Relaxed structures from a DFT study of these cases:
- tricarbonyl(2,3-dimethylbutadiene)ruthenium adsorbed on a full inhibitor layer of bis(dimethylamino)dimethylsilane (bound by SiMe2(NMe2)2 → SiC4H12N* + C2H6N*; 1.1 per nm²) on bare TiN(100)
- the reaction [C2H6N]* + Ru(dmbd)(CO)3 → [C2H6N]Ru(dmbd)(CO)2* + CO (Ru(dmbd)(CO)3 = tricarbonyl(2,3-dimethylbutadiene)ruthenium) at a full inhibitor layer of bis(dimethylamino)dimethylsilane (bound by SiMe2(NMe2)2 → SiC4H12N* + C2H6N*; 1.1 per nm²) on bare TiN(100)
- tricarbonyl(2,3-dimethylbutadiene)ruthenium adsorbed on a full inhibitor layer of bis(dimethylamino)dimethylsilane (bound by SiMe2(NMe2)2 → SiC4H12N* + C2H6N*; 1.1 per nm²), less one molecule per cell, on bare TiN(100)
- the reaction [C2H6N]* + Ru(dmbd)(CO)3 → [C2H6N]Ru(dmbd)(CO)2* + CO (Ru(dmbd)(CO)3 = tricarbonyl(2,3-dimethylbutadiene)ruthenium) at a full inhibitor layer of bis(dimethylamino)dimethylsilane (bound by SiMe2(NMe2)2 → SiC4H12N* + C2H6N*; 1.1 per nm²), less one molecule per cell, on bare TiN(100)

They can include metastable forms and reference structures, such as a clean host or a free molecule. Learned potentials proposed many of the starting structures, and made any amorphous part.

A slab (C15H28N82O3RuSiTi80), relaxed in r2SCAN+rVV10 with the first 80 atoms held:
210
Lattice="13.3585 0 0 0 13.3585 0 0 0 27.5" pbc="T T F"
N 0 0 6
N 6.679 0 6
Ti 4.676 0.668 6
Ti 11.355 0.668 6
N 2.672 1.336 6
N 9.351 1.336 6
Ti 0.668 2.004 6
Ti 7.347 2.004 6
N 5.343 2.672 6
N 12.023 2.672 6
Ti 3.34 3.34 6
Ti 10.019 3.34 6
N 1.336 4.008 6
N 8.015 4.008 6
Ti 6.011 4.676 6
Ti 12.691 4.676 6
N 4.008 5.343 6
N 10.687 5.343 6
Ti 2.004 6.011 6
Ti 8.683 6.011 6
N 0 6.679 6
N 6.679 6.679 6
Ti 4.676 7.347 6
Ti 11.355 7.347 6
N 2.672 8.015 6
N 9.351 8.015 6
Ti 0.668 8.683 6
Ti 7.347 8.683 6
N 5.343 9.351 6
N 12.023 9.351 6
Ti 3.34 10.019 6
Ti 10.019 10.019 6
N 1.336 10.687 6
N 8.015 10.687 6
Ti 6.011 11.355 6
Ti 12.691 11.355 6
N 4.008 12.023 6
N 10.687 12.023 6
Ti 2.004 12.691 6
Ti 8.683 12.691 6
Ti 0 0 8.112
Ti 6.679 0 8.112
N 4.676 0.668 8.112
N 11.355 0.668 8.112
Ti 2.672 1.336 8.112
Ti 9.351 1.336 8.112
N 0.668 2.004 8.112
N 7.347 2.004 8.112
Ti 5.343 2.672 8.112
Ti 12.023 2.672 8.112
N 3.34 3.34 8.112
N 10.019 3.34 8.112
Ti 1.336 4.008 8.112
Ti 8.015 4.008 8.112
N 6.011 4.676 8.112
N 12.691 4.676 8.112
Ti 4.008 5.343 8.112
Ti 10.687 5.343 8.112
N 2.004 6.011 8.112
N 8.683 6.011 8.112
Ti 0 6.679 8.112
Ti 6.679 6.679 8.112
N 4.676 7.347 8.112
N 11.355 7.347 8.112
Ti 2.672 8.015 8.112
Ti 9.351 8.015 8.112
N 0.668 8.683 8.112
N 7.347 8.683 8.112
Ti 5.343 9.351 8.112
Ti 12.023 9.351 8.112
N 3.34 10.019 8.112
N 10.019 10.019 8.112
Ti 1.336 10.687 8.112
Ti 8.015 10.687 8.112
N 6.011 11.355 8.112
N 12.691 11.355 8.112
Ti 4.008 12.023 8.112
Ti 10.687 12.023 8.112
N 2.004 12.691 8.112
N 8.683 12.691 8.112
Ti 11.389 0.648 10.234
Ti 4.697 0.66 10.226
N 2.673 1.33 10.249
N 9.36 1.335 10.234
Ti 0.65 1.979 10.215
Ti 7.331 1.995 10.225
N 5.342 2.669 10.233
N 12.024 2.665 10.246
Ti 3.348 3.336 10.22
Ti 10.043 3.332 10.224
N 1.337 4.006 10.235
N 8.022 4.006 10.235
Ti 6.004 4.672 10.225
Ti 12.685 4.662 10.218
N 10.689 5.34 10.237
N 4.007 5.356 10.236
Ti 2.006 6.022 10.212
Ti 8.689 6.014 10.211
N 0.004 6.682 10.237
N 6.679 6.678 10.235
Ti 11.359 7.336 10.217
Ti 4.682 7.375 10.208
N 2.669 8.021 10.235
N 9.344 8.015 10.237
Ti 0.669 8.708 10.226
Ti 7.312 8.693 10.216
N 12.023 9.356 10.24
Ti 3.364 10.018 10.237
Ti 10.023 10.015 10.216
N 1.339 10.687 10.246
N 8.016 10.682 10.233
Ti 6.005 11.346 10.234
Ti 12.695 11.382 10.236
N 4.001 12.027 10.248
N 10.682 12.019 10.243
Ti 1.971 12.687 10.249
Ti 8.668 12.697 10.228
N 6.68 13.351 10.235
N -0.001 -0.001 10.285
N 5.341 9.353 10.258
Ti 2.608 1.367 12.224
Ti 9.37 1.359 12.217
Ti 5.364 2.771 12.232
Ti 1.342 4.033 12.219
Ti 8.036 4.012 12.219
Ti 10.684 5.342 12.232
Ti 3.99 5.354 12.221
Ti 0.004 6.678 12.226
Ti 6.679 6.664 12.225
Ti 2.673 8.022 12.23
Ti 9.354 8.006 12.221
Ti 12.018 9.336 12.226
Ti 8.007 10.661 12.219
Ti 3.984 11.929 12.244
N 11.293 0.643 12.304
N 0.722 2.045 12.3
Ti 12.032 2.703 12.337
N 4.669 7.324 12.326
Ti 1.305 10.687 12.296
N 12.667 11.328 12.343
N 6.013 11.355 12.346
Ti 10.646 11.993 12.274
Ti 6.802 13.344 12.304
N 7.351 2.017 12.358
N 3.341 3.348 12.382
N 10.018 3.344 12.388
N 6.015 4.685 12.399
N 12.697 4.687 12.378
N 2.004 6.021 12.383
N 8.687 6.011 12.384
N 11.353 7.343 12.382
N 0.657 8.673 12.368
N 7.352 8.671 12.358
N 3.339 10.015 12.361
N 10.01 9.992 12.363
N 2.02 12.704 12.369
N 8.69 12.682 12.364
Ti 5.36 9.321 12.55
Ti 13.324 0.038 12.564
N 4.677 0.679 12.681
C 12.747 1.133 14.297
Si 4.969 0.563 14.394
O 12.267 2.262 14.422
N 5.292 9.141 14.525
N 6.675 0.059 14.622
O 1.245 10.748 14.563
H 3.194 9.078 14.671
O 10.461 11.896 14.678
H 7.475 2.012 14.831
H 5.344 3.039 14.821
H 6.226 11.35 14.839
H 3.977 11.618 14.756
H 7.361 9.15 14.908
C 0.669 11.71 14.939
H 8.642 0.691 15.023
H 7.942 11.787 15.014
C 7.614 1.011 15.232
C 4.745 2.22 15.243
H 3.702 2.539 15.195
H 4.019 7.576 15.181
C 4.083 8.682 15.169
C 6.913 12.096 15.23
C 11.407 12.36 15.193
C 3.904 12.623 15.196
H 2.854 12.921 15.182
C 6.432 8.759 15.325
H 6.542 7.657 15.391
Ru 13.036 13.047 15.761
H 1.768 1.709 16.144
H 4.03 9.012 16.219
H 4.204 12.497 16.242
H 7.492 1.037 16.323
H 5.03 2.141 16.297
H 6.805 12.143 16.322
H 6.338 9.123 16.36
H 0.093 3.325 16.52
C 1.254 0.944 16.717
H 11.821 2.837 16.948
C 12.868 2.745 17.232
H 1.915 0.281 17.265
C 13.345 1.325 17.275
H 10.646 1.279 17.845
C 12.572 0.284 17.861
C 13.144 12.328 17.852
H 0.83 12.186 18.105
H 12.996 3.196 18.221
H 12.498 11.513 18.158
C 11.196 0.526 18.409
H 10.62 12.959 18.408
H 11.262 0.87 19.446

A slab (C15H28N82O3RuSiTi80), relaxed in r2SCAN+rVV10 with the first 80 atoms held:
210
Lattice="13.3585 0 0 0 13.3585 0 0 0 27.5" pbc="T T F"
N 0 0 6
N 6.679 0 6
Ti 4.676 0.668 6
Ti 11.355 0.668 6
N 2.672 1.336 6
N 9.351 1.336 6
Ti 0.668 2.004 6
Ti 7.347 2.004 6
N 5.343 2.672 6
N 12.023 2.672 6
Ti 3.34 3.34 6
Ti 10.019 3.34 6
N 1.336 4.008 6
N 8.015 4.008 6
Ti 6.011 4.676 6
Ti 12.691 4.676 6
N 4.008 5.343 6
N 10.687 5.343 6
Ti 2.004 6.011 6
Ti 8.683 6.011 6
N 0 6.679 6
N 6.679 6.679 6
Ti 4.676 7.347 6
Ti 11.355 7.347 6
N 2.672 8.015 6
N 9.351 8.015 6
Ti 0.668 8.683 6
Ti 7.347 8.683 6
N 5.343 9.351 6
N 12.023 9.351 6
Ti 3.34 10.019 6
Ti 10.019 10.019 6
N 1.336 10.687 6
N 8.015 10.687 6
Ti 6.011 11.355 6
Ti 12.691 11.355 6
N 4.008 12.023 6
N 10.687 12.023 6
Ti 2.004 12.691 6
Ti 8.683 12.691 6
Ti 0 0 8.112
Ti 6.679 0 8.112
N 4.676 0.668 8.112
N 11.355 0.668 8.112
Ti 2.672 1.336 8.112
Ti 9.351 1.336 8.112
N 0.668 2.004 8.112
N 7.347 2.004 8.112
Ti 5.343 2.672 8.112
Ti 12.023 2.672 8.112
N 3.34 3.34 8.112
N 10.019 3.34 8.112
Ti 1.336 4.008 8.112
Ti 8.015 4.008 8.112
N 6.011 4.676 8.112
N 12.691 4.676 8.112
Ti 4.008 5.343 8.112
Ti 10.687 5.343 8.112
N 2.004 6.011 8.112
N 8.683 6.011 8.112
Ti 0 6.679 8.112
Ti 6.679 6.679 8.112
N 4.676 7.347 8.112
N 11.355 7.347 8.112
Ti 2.672 8.015 8.112
Ti 9.351 8.015 8.112
N 0.668 8.683 8.112
N 7.347 8.683 8.112
Ti 5.343 9.351 8.112
Ti 12.023 9.351 8.112
N 3.34 10.019 8.112
N 10.019 10.019 8.112
Ti 1.336 10.687 8.112
Ti 8.015 10.687 8.112
N 6.011 11.355 8.112
N 12.691 11.355 8.112
Ti 4.008 12.023 8.112
Ti 10.687 12.023 8.112
N 2.004 12.691 8.112
N 8.683 12.691 8.112
N 13.357 0.001 10.242
Ti 4.699 0.66 10.23
Ti 11.377 0.694 10.234
N 2.669 1.333 10.241
N 9.358 1.338 10.242
Ti 0.638 2.007 10.223
Ti 7.334 1.99 10.23
N 5.344 2.668 10.232
Ti 3.347 3.326 10.223
Ti 10.054 3.338 10.216
N 1.335 4.007 10.238
N 8.02 4.006 10.235
Ti 5.998 4.672 10.22
Ti 12.674 4.651 10.228
N 10.689 5.34 10.248
N 4.006 5.352 10.235
Ti 2.005 6.014 10.221
Ti 8.704 6.012 10.218
N 0.004 6.676 10.235
N 6.682 6.678 10.236
Ti 11.356 7.323 10.233
Ti 4.68 7.375 10.205
N 2.668 8.018 10.234
N 9.344 8.015 10.241
Ti 0.665 8.693 10.217
Ti 7.312 8.695 10.22
N 12.023 9.35 10.237
Ti 3.373 10.012 10.228
Ti 10.024 10.007 10.215
N 1.34 10.688 10.238
N 8.019 10.681 10.236
Ti 6.007 11.349 10.234
Ti 12.69 11.373 10.216
N 4.005 12.024 10.239
N 10.685 12.029 10.243
Ti 1.993 12.697 10.234
Ti 8.664 12.692 10.231
N 6.68 13.349 10.239
N 12.021 2.675 10.278
N 5.345 9.353 10.258
Ti 9.366 1.342 12.225
Ti 2.595 1.355 12.219
Ti 5.36 2.767 12.233
Ti 1.362 4.018 12.233
Ti 8.024 4.012 12.215
Ti 3.994 5.353 12.221
Ti 0.006 6.687 12.23
Ti 6.679 6.665 12.223
Ti 2.675 8.025 12.228
Ti 9.356 8.011 12.23
Ti 12.022 9.352 12.227
Ti 1.311 10.692 12.223
Ti 8.018 10.666 12.224
Ti 3.973 11.934 12.234
Ti 10.678 12.015 12.231
N 0.696 2.012 12.335
N 9.958 3.319 12.295
N 12.755 4.719 12.296
Ti 10.657 5.356 12.338
N 4.669 7.324 12.322
N 6.012 11.352 12.345
Ti 6.801 13.333 12.313
Ti 13.342 13.342 12.302
N 11.341 0.665 12.367
N 7.347 2.01 12.364
N 3.342 3.339 12.381
N 6.01 4.685 12.395
N 2.011 6.023 12.38
N 8.679 6.015 12.377
N 11.358 7.353 12.383
N 0.665 8.689 12.382
N 7.353 8.675 12.362
N 3.33 10.018 12.367
N 10.02 10.01 12.386
N 12.682 11.346 12.371
N 2.008 12.69 12.368
N 8.707 12.679 12.395
Ti 5.356 9.326 12.541
Ti 12.016 2.731 12.551
N 4.664 0.671 12.671
C 11.524 3.895 14.265
Si 4.931 0.573 14.387
O 10.859 4.924 14.422
N 5.253 9.132 14.521
N 6.619 0.026 14.63
O 0.003 0.147 14.559
H 1.637 4.281 14.591
H 0.628 6.34 14.75
H 3.155 9.087 14.662
H 5.356 3.051 14.79
H 6.127 11.323 14.845
H 3.858 11.673 14.799
C 13.015 1.217 14.934
H 7.459 1.963 14.859
H 7.319 9.113 14.916
H 8.592 0.616 15.048
H 7.848 11.727 15.025
H 3.958 7.556 15.115
C 4.04 8.662 15.148
C 4.744 2.243 15.214
H 3.706 2.577 15.161
C 6.824 12.06 15.239
C 3.795 12.692 15.209
H 2.751 13.009 15.152
C 7.57 0.957 15.254
C 6.386 8.717 15.317
H 6.488 7.613 15.35
C 1.186 3.883 15.502
H 12.345 6.364 15.455
Ru 12.566 2.855 15.692
C 0.041 6.171 15.659
H 1.889 3.294 16.078
C 0.293 4.784 16.173
H 3.992 8.948 16.21
H 7.449 0.98 16.343
H 5.03 2.17 16.268
H 6.719 12.111 16.331
H 4.069 12.596 16.265
C 10.895 2.341 16.395
H 0.383 6.907 16.394
H 6.289 9.05 16.362
O 9.918 2.037 16.923
C 13.009 4.284 17.335
H 11.378 5.702 17.418
H 1.056 2.648 17.73
C 0.013 2.945 17.732
C 11.994 5.096 18.083
H 12.795 2.511 18.542
H 11.338 4.448 18.665
H 12.495 5.771 18.784

A slab (C15H28N82O3RuSiTi80), relaxed in r2SCAN+rVV10 with the first 80 atoms held:
210
Lattice="13.3585 0 0 0 13.3585 0 0 0 27.5" pbc="T T F"
N 0 0 6
N 6.679 0 6
Ti 4.676 0.668 6
Ti 11.355 0.668 6
N 2.672 1.336 6
N 9.351 1.336 6
Ti 0.668 2.004 6
Ti 7.347 2.004 6
N 5.343 2.672 6
N 12.023 2.672 6
Ti 3.34 3.34 6
Ti 10.019 3.34 6
N 1.336 4.008 6
N 8.015 4.008 6
Ti 6.011 4.676 6
Ti 12.691 4.676 6
N 4.008 5.343 6
N 10.687 5.343 6
Ti 2.004 6.011 6
Ti 8.683 6.011 6
N 0 6.679 6
N 6.679 6.679 6
Ti 4.676 7.347 6
Ti 11.355 7.347 6
N 2.672 8.015 6
N 9.351 8.015 6
Ti 0.668 8.683 6
Ti 7.347 8.683 6
N 5.343 9.351 6
N 12.023 9.351 6
Ti 3.34 10.019 6
Ti 10.019 10.019 6
N 1.336 10.687 6
N 8.015 10.687 6
Ti 6.011 11.355 6
Ti 12.691 11.355 6
N 4.008 12.023 6
N 10.687 12.023 6
Ti 2.004 12.691 6
Ti 8.683 12.691 6
Ti 0 0 8.112
Ti 6.679 0 8.112
N 4.676 0.668 8.112
N 11.355 0.668 8.112
Ti 2.672 1.336 8.112
Ti 9.351 1.336 8.112
N 0.668 2.004 8.112
N 7.347 2.004 8.112
Ti 5.343 2.672 8.112
Ti 12.023 2.672 8.112
N 3.34 3.34 8.112
N 10.019 3.34 8.112
Ti 1.336 4.008 8.112
Ti 8.015 4.008 8.112
N 6.011 4.676 8.112
N 12.691 4.676 8.112
Ti 4.008 5.343 8.112
Ti 10.687 5.343 8.112
N 2.004 6.011 8.112
N 8.683 6.011 8.112
Ti 0 6.679 8.112
Ti 6.679 6.679 8.112
N 4.676 7.347 8.112
N 11.355 7.347 8.112
Ti 2.672 8.015 8.112
Ti 9.351 8.015 8.112
N 0.668 8.683 8.112
N 7.347 8.683 8.112
Ti 5.343 9.351 8.112
Ti 12.023 9.351 8.112
N 3.34 10.019 8.112
N 10.019 10.019 8.112
Ti 1.336 10.687 8.112
Ti 8.015 10.687 8.112
N 6.011 11.355 8.112
N 12.691 11.355 8.112
Ti 4.008 12.023 8.112
Ti 10.687 12.023 8.112
N 2.004 12.691 8.112
N 8.683 12.691 8.112
Ti 4.69 0.663 10.172
Ti 11.355 0.668 10.208
N 2.681 1.332 10.247
N 9.349 1.332 10.236
Ti 0.671 1.998 10.222
Ti 7.329 1.982 10.232
N 5.342 2.666 10.223
N 12.025 2.671 10.235
Ti 3.347 3.326 10.224
Ti 10.024 3.338 10.208
N 1.339 4.008 10.235
N 8.019 4.009 10.226
Ti 6.01 4.675 10.213
Ti 12.693 4.675 10.208
N 10.688 5.344 10.232
N 4.008 5.351 10.227
Ti 2.006 6.017 10.208
Ti 8.684 6.037 10.218
N 0 6.679 10.235
N 6.682 6.684 10.239
Ti 4.692 7.369 10.229
Ti 11.35 7.351 10.224
N 2.676 8.017 10.221
N 9.345 8.019 10.231
Ti 0.674 8.68 10.214
N 12.019 9.354 10.237
Ti 3.362 10.02 10.216
Ti 9.996 10.008 10.231
N 1.338 10.688 10.232
Ti 12.686 11.357 10.21
N 10.677 12.02 10.242
Ti 2.015 12.696 10.233
N 13.357 13.356 10.237
Ti 7.335 8.692 10.261
N 5.346 9.355 10.292
N 8.009 10.683 10.263
Ti 6.016 11.35 10.294
N 4.017 12.028 10.256
Ti 8.653 12.684 10.254
N 6.67 13.352 10.279
Ti 2.59 1.356 12.242
Ti 9.373 1.356 12.224
Ti 12.035 2.67 12.227
Ti 5.36 2.785 12.228
Ti 1.337 4.022 12.222
Ti 8.044 4.011 12.201
Ti 10.694 5.329 12.216
Ti 3.984 5.359 12.205
Ti 0.001 6.675 12.225
Ti 2.655 8.015 12.229
Ti 12.035 9.359 12.221
Ti 1.316 10.693 12.214
Ti 10.677 12.026 12.232
Ti 13.349 13.345 12.229
N 7.352 2.023 12.337
N 6.013 4.679 12.339
N 8.706 5.994 12.341
Ti 6.687 6.65 12.271
Ti 9.377 7.999 12.269
N 3.315 10.025 12.302
Ti 8.011 10.658 12.319
Ti 3.98 11.954 12.262
N 11.361 0.669 12.381
N 0.669 2.005 12.398
N 10.029 3.339 12.384
N 3.329 3.353 12.363
N 12.694 4.677 12.382
N 1.999 6.014 12.379
N 4.669 7.325 12.353
N 11.374 7.339 12.359
N 0.659 8.685 12.377
N 7.343 8.662 12.376
Ti 5.297 9.314 12.448
N 10.042 10.013 12.352
N 5.998 11.358 12.448
N 12.684 11.354 12.381
N 1.999 12.69 12.401
N 8.703 12.697 12.417
Ti 6.791 13.346 12.373
N 4.639 0.718 12.825
H 5.566 3.623 14.446
H 2.597 8.485 14.372
Si 4.967 1.05 14.492
O 6.906 6.211 14.646
O 9.629 7.834 14.578
O 8.255 10.395 14.63
H 3.001 10.661 14.612
H 7.531 2.431 14.655
N 4.555 9.233 14.749
N 6.649 0.499 14.807
H 3.85 7.236 14.756
H 4.634 11.325 14.808
C 4.962 2.88 14.981
H 3.936 3.251 15.006
C 3.509 8.245 14.976
H 8.646 1.115 15.056
C 3.972 10.515 15.116
C 7.634 1.512 15.22
C 6.647 7.222 15.174
C 7.447 9.784 15.22
H 3.02 12.983 15.171
H 6.189 11.904 15.491
C 3.706 0.309 15.672
C 9.837 7.678 15.683
H 7.838 12.439 15.788
C 6.796 12.759 15.764
H 5.35 2.884 16.007
H 3.13 8.264 16.007
H 3.105 1.125 16.081
Ru 6.221 8.741 16.131
H 3.79 10.618 16.192
H 7.542 1.736 16.291
H 4.152 13.137 16.516
H 6.517 13.08 16.777
H 4.901 6.476 17.427
C 5.137 7.516 17.63
C 5.833 10.114 17.825
H 6.152 11.149 17.803
H 7.136 5.763 17.86
H 4.302 8.088 18.022
H 8.455 6.903 18.147
C 6.472 7.784 18.092
C 6.84 9.158 18.194
H 4.81 9.98 18.163
H 8.419 10.597 18.228
H 8.996 8.928 18.285
C 7.423 6.666 18.401
C 8.208 9.601 18.619
H 7.382 6.433 19.47
H 8.256 9.661 19.711

A slab (C14H28N82O2RuSiTi80), relaxed in r2SCAN+rVV10 with the first 80 atoms held:
208
Lattice="13.3585 0 0 0 13.3585 0 0 0 27.5" pbc="T T F"
N 0 0 6
N 6.679 0 6
Ti 4.676 0.668 6
Ti 11.355 0.668 6
N 2.672 1.336 6
N 9.351 1.336 6
Ti 0.668 2.004 6
Ti 7.347 2.004 6
N 5.343 2.672 6
N 12.023 2.672 6
Ti 3.34 3.34 6
Ti 10.019 3.34 6
N 1.336 4.008 6
N 8.015 4.008 6
Ti 6.011 4.676 6
Ti 12.691 4.676 6
N 4.008 5.343 6
N 10.687 5.343 6
Ti 2.004 6.011 6
Ti 8.683 6.011 6
N 0 6.679 6
N 6.679 6.679 6
Ti 4.676 7.347 6
Ti 11.355 7.347 6
N 2.672 8.015 6
N 9.351 8.015 6
Ti 0.668 8.683 6
Ti 7.347 8.683 6
N 5.343 9.351 6
N 12.023 9.351 6
Ti 3.34 10.019 6
Ti 10.019 10.019 6
N 1.336 10.687 6
N 8.015 10.687 6
Ti 6.011 11.355 6
Ti 12.691 11.355 6
N 4.008 12.023 6
N 10.687 12.023 6
Ti 2.004 12.691 6
Ti 8.683 12.691 6
Ti 0 0 8.112
Ti 6.679 0 8.112
N 4.676 0.668 8.112
N 11.355 0.668 8.112
Ti 2.672 1.336 8.112
Ti 9.351 1.336 8.112
N 0.668 2.004 8.112
N 7.347 2.004 8.112
Ti 5.343 2.672 8.112
Ti 12.023 2.672 8.112
N 3.34 3.34 8.112
N 10.019 3.34 8.112
Ti 1.336 4.008 8.112
Ti 8.015 4.008 8.112
N 6.011 4.676 8.112
N 12.691 4.676 8.112
Ti 4.008 5.343 8.112
Ti 10.687 5.343 8.112
N 2.004 6.011 8.112
N 8.683 6.011 8.112
Ti 0 6.679 8.112
Ti 6.679 6.679 8.112
N 4.676 7.347 8.112
N 11.355 7.347 8.112
Ti 2.672 8.015 8.112
Ti 9.351 8.015 8.112
N 0.668 8.683 8.112
N 7.347 8.683 8.112
Ti 5.343 9.351 8.112
Ti 12.023 9.351 8.112
N 3.34 10.019 8.112
N 10.019 10.019 8.112
Ti 1.336 10.687 8.112
Ti 8.015 10.687 8.112
N 6.011 11.355 8.112
N 12.691 11.355 8.112
Ti 4.008 12.023 8.112
Ti 10.687 12.023 8.112
N 2.004 12.691 8.112
N 8.683 12.691 8.112
Ti 4.691 0.663 10.166
Ti 11.355 0.666 10.21
N 2.681 1.331 10.248
N 9.35 1.333 10.236
Ti 0.671 1.999 10.223
Ti 7.33 1.984 10.233
N 5.341 2.665 10.224
N 12.025 2.671 10.236
Ti 3.346 3.325 10.224
Ti 10.025 3.34 10.21
N 1.338 4.008 10.236
N 8.019 4.007 10.225
Ti 6.008 4.674 10.212
Ti 12.691 4.677 10.21
N 10.687 5.345 10.234
N 4.005 5.351 10.227
Ti 2.001 6.018 10.212
Ti 8.681 6.023 10.208
N 0.001 6.679 10.236
N 6.681 6.683 10.237
Ti 11.361 7.347 10.219
Ti 4.691 7.369 10.228
N 2.675 8.017 10.223
N 9.345 8.019 10.236
Ti 0.673 8.681 10.215
Ti 7.321 8.696 10.244
N 12.02 9.354 10.237
Ti 3.365 10.018 10.221
Ti 10.003 10.022 10.216
N 1.34 10.687 10.235
Ti 12.688 11.356 10.211
N 10.679 12.023 10.239
Ti 2.016 12.695 10.234
N -0.001 13.356 10.238
N 5.344 9.356 10.293
N 8.009 10.684 10.26
Ti 6.016 11.352 10.295
N 4.017 12.027 10.259
Ti 8.653 12.686 10.254
N 6.67 13.353 10.277
Ti 2.591 1.355 12.243
Ti 9.375 1.358 12.224
Ti 12.034 2.672 12.229
Ti 5.358 2.783 12.229
Ti 1.337 4.022 12.224
Ti 8.043 4.012 12.201
Ti 10.689 5.339 12.222
Ti 3.983 5.359 12.205
Ti -0.001 6.677 12.228
Ti 2.656 8.015 12.231
Ti 9.364 8.008 12.22
Ti 12.028 9.354 12.224
Ti 1.315 10.691 12.218
Ti 10.678 12.027 12.23
Ti 13.349 13.345 12.23
N 7.352 2.025 12.335
N 6.011 4.677 12.337
N 8.705 6.006 12.344
Ti 6.691 6.645 12.264
N 4.672 7.323 12.348
N 3.319 10.023 12.313
N 10.04 10.005 12.339
Ti 8.016 10.656 12.312
Ti 3.983 11.951 12.265
N 11.361 0.671 12.382
N 0.669 2.005 12.399
N 10.028 3.343 12.386
N 3.328 3.352 12.365
N 12.692 4.68 12.383
N 1.997 6.014 12.38
N 11.356 7.346 12.384
N 0.657 8.685 12.379
N 7.352 8.659 12.369
N 12.683 11.353 12.382
N 1.999 12.689 12.402
N 8.705 12.695 12.42
Ti 6.798 13.349 12.373
Ti 5.305 9.309 12.456
N 6.003 11.357 12.452
N 4.637 0.712 12.83
H 2.653 8.431 14.387
Si 4.984 1.024 14.495
H 5.555 3.601 14.454
O 8.396 10.286 14.645
H 7.524 2.436 14.68
O 6.947 6.104 14.669
H 3.916 7.188 14.75
N 4.613 9.189 14.747
H 3.05 10.611 14.651
N 6.68 0.484 14.766
H 4.677 11.282 14.854
H 8.668 1.126 15.016
C 4.965 2.85 14.994
H 3.935 3.207 15.024
C 3.574 8.195 14.98
C 4.024 10.46 15.146
C 7.651 1.497 15.207
C 6.71 7.133 15.17
C 7.567 9.676 15.205
H 3.055 12.944 15.198
H 6.29 11.84 15.341
H 7.928 12.405 15.634
C 3.762 0.253 15.695
C 6.877 12.695 15.654
H 5.36 2.862 16.018
H 3.208 8.207 16.015
Ru 6.305 8.672 16.11
H 3.18 1.057 16.152
H 3.848 10.536 16.226
H 7.568 1.677 16.287
H 4.237 13.052 16.504
H 6.613 12.948 16.69
H 4.933 6.462 17.441
C 5.205 7.496 17.634
C 5.979 10.07 17.794
H 6.33 11.095 17.755
H 7.15 5.683 17.851
H 4.395 8.094 18.038
H 8.51 6.782 18.102
C 6.554 7.726 18.072
H 9.115 8.797 18.228
C 6.965 9.088 18.157
H 4.961 9.972 18.156
H 8.587 10.481 18.156
C 7.475 6.581 18.377
C 8.35 9.496 18.562
H 7.448 6.36 19.449
H 8.412 9.568 19.653
